Relaxed crystal structures

SrFeAlTiN2 (P21/m), relaxed in PBEsol:
{"group": "P2_1/m", "cell": {"a": 4, "b": 3.64, "c": 11.706, "beta": 93.06}, "sites": [["Sr", "2e", 0.2131, 0.25, 0.2672], ["Fe", "2e", 0.824, 0.25, 0.9959], ["Al", "2e", 0.312, 0.25, 0.8752], ["Ti", "2e", 0.2589, 0.25, 0.555], ["N", "2e", 0.283, 0.25, 0.7137], ["N", "2e", 0.7533, 0.25, 0.5194]]}

Ra3Fe2ZrTi2Ge2N6 (P4/nmm), relaxed in r2SCAN:
{"group": "P4/nmm", "origin": 2, "cell": {"a": 4.089, "c": 32.108}, "sites": [["Ra", "2c", 0.75, 0.75, 0.0438], ["Ra", "2c", 0.25, 0.25, 0.2118], ["Ra", "2c", 0.75, 0.75, 0.4033], ["Ti", "2c", 0.25, 0.25, 0.1084], ["Ti", "2c", 0.75, 0.75, 0.147], ["Zr", "2c", 0.25, 0.25, 0.4758], ["Fe", "4f", 0.75, 0.25, 0.3085], ["Ge", "2c", 0.75, 0.75, 0.2663], ["Ge", "2c", 0.25, 0.25, 0.351], ["N", "2c", 0.25, 0.25, 0.0522], ["N", "4f", 0.75, 0.25, 0.1274], ["N", "2c", 0.75, 0.75, 0.2037], ["N", "2c", 0.25, 0.25, 0.4134], ["N", "2b", 0.75, 0.25, 0.5]]}

Ba3Fe2ZrTi2Ge2N6 (P4/nmm), relaxed in PBEsol:
{"group": "P4/nmm", "origin": 2, "cell": {"a": 3.982, "c": 31.298}, "sites": [["Ba", "2c", 0.75, 0.75, 0.043], ["Ba", "2c", 0.25, 0.25, 0.226], ["Ba", "2c", 0.75, 0.75, 0.414], ["Ti", "2c", 0.25, 0.25, 0.1059], ["Zr", "2c", 0.75, 0.75, 0.1508], ["Ti", "2c", 0.25, 0.25, 0.4808], ["Fe", "4f", 0.75, 0.25, 0.3189], ["Ge", "2c", 0.75, 0.75, 0.2778], ["Ge", "2c", 0.25, 0.25, 0.3595], ["N", "2c", 0.25, 0.25, 0.0481], ["N", "4f", 0.75, 0.25, 0.1246], ["N", "2c", 0.75, 0.75, 0.2151], ["N", "2c", 0.25, 0.25, 0.4224], ["N", "2b", 0.75, 0.25, 0.5]]}
